Relaxed surfaces of NiGeTeO6 (P312)

Miller indices refer to the conventional cell with roughly a = 5.0 Å, c = 4.4 Å. A slab's termination, or an adsorbate's site, needn't be the most stable one. Unless it was free, the lattice is the bulk crystal's, which may come from another functional.

A (0001) slab with OH added as an adsorbate (4 Ge, 1 H, 4 Ni, 25 O and 4 Te atoms, net moment 1 μB), relaxed in r2SCAN+U with the first 11 atoms held:
38
Lattice="4.9696 0 0 0 8.6076 0 0 0 23.1733" pbc="T T F"
Ni 4.956 0.009 6.495
O 3.135 0.017 7.021
O 0.949 1.551 7.022
O 3.405 2.616 7.02
O 0.62 4.333 7.038
O 3.447 5.956 7.025
O 0.913 7.045 7.023
Ge 2.508 1.468 8.134
Te 4.944 2.906 8.068
Ge 4.948 5.705 8.067
Te 2.511 7.141 8.134
O 1.761 0.02 9.111
O 4.111 1.491 9.143
O 1.603 2.773 9.123
O 1.565 5.813 9.132
O 4.143 7.106 9.148
O 4.2 4.325 9.153
Ni 2.471 4.3 10.318
Ni 0.004 0.005 10.359
O 3.243 0.019 11.527
O 3.313 2.783 11.51
O 0.696 4.322 11.54
O 3.343 5.816 11.52
O 0.86 7.088 11.549
O 0.917 1.504 11.552
Te 4.939 2.838 12.535
Ge 4.939 5.768 12.532
Ge 2.505 1.408 12.615
Te 2.488 7.203 12.6
O 1.864 0.029 13.645
O 1.584 2.786 13.628
O 4.289 4.322 13.621
O 1.527 5.83 13.619
O 4.008 1.657 13.655
O 4.042 6.93 13.661
Ni 2.513 4.3 14.373
H 3.51 6.186 15.375
O 3.275 5.299 15.729

A (0001) slab with OH added as an adsorbate (4 Ge, 1 H, 4 Ni, 25 O and 4 Te atoms, net moment 1 μB), relaxed in r2SCAN+U with the first 11 atoms held:
38
Lattice="4.9696 0 0 0 8.6076 0 0 0 23.1733" pbc="T T F"
Ni 4.956 0.009 6.495
O 3.135 0.017 7.021
O 0.949 1.551 7.022
O 3.405 2.616 7.02
O 0.62 4.333 7.038
O 3.447 5.956 7.025
O 0.913 7.045 7.023
Ge 2.508 1.468 8.134
Te 4.944 2.906 8.068
Ge 4.948 5.705 8.067
Te 2.511 7.141 8.134
O 1.759 0.02 9.11
O 4.113 1.491 9.143
O 1.604 2.774 9.124
O 1.567 5.811 9.13
O 4.145 7.107 9.148
O 4.201 4.326 9.153
Ni 2.468 4.307 10.313
Ni 0.007 8.606 10.364
O 3.242 0.023 11.52
O 3.292 2.79 11.512
O 3.35 5.81 11.509
O 0.884 7.078 11.548
O 0.9 1.507 11.56
O 0.697 4.319 11.551
Te 4.916 2.846 12.535
Ge 4.946 5.777 12.532
Ge 2.492 1.392 12.605
Te 2.513 7.195 12.607
O 1.859 0.019 13.638
O 1.552 2.772 13.64
O 4.264 4.34 13.627
O 1.557 5.805 13.619
O 4.066 6.937 13.641
O 3.982 1.673 13.658
Ni 2.506 4.249 14.337
O 2.349 4.54 16.065
H 1.9 5.385 16.218

A (0001) slab (4 Ge, 4 Ni, 24 O and 4 Te atoms), relaxed in r2SCAN+U with the first 11 atoms held:
36
Lattice="4.9696 0 0 0 8.6076 0 0 0 23.1733" pbc="T T F"
Ni 4.956 0.009 6.495
O 3.135 0.017 7.021
O 0.949 1.551 7.022
O 3.405 2.616 7.02
O 0.62 4.333 7.038
O 3.447 5.956 7.025
O 0.913 7.045 7.023
Ge 2.508 1.468 8.134
Te 4.944 2.906 8.068
Ge 4.948 5.705 8.067
Te 2.511 7.141 8.134
O 1.76 0.02 9.109
O 4.112 1.492 9.144
O 1.605 2.775 9.123
O 1.567 5.812 9.13
O 4.203 4.326 9.156
O 4.143 7.103 9.151
Ni 2.469 4.305 10.312
Ni 0.007 0.001 10.361
O 3.243 0.022 11.519
O 0.908 1.507 11.545
O 3.302 2.799 11.523
O 3.335 5.797 11.529
O 0.715 4.323 11.563
O 0.871 7.078 11.551
Te 4.934 2.837 12.54
Ge 4.938 5.772 12.54
Ge 2.497 1.401 12.608
Te 2.502 7.208 12.605
O 1.855 0.028 13.636
O 3.997 1.654 13.651
O 1.563 2.74 13.652
O 4.311 4.321 13.653
O 1.528 5.853 13.651
O 4.042 6.92 13.653
Ni 2.49 4.311 14.179
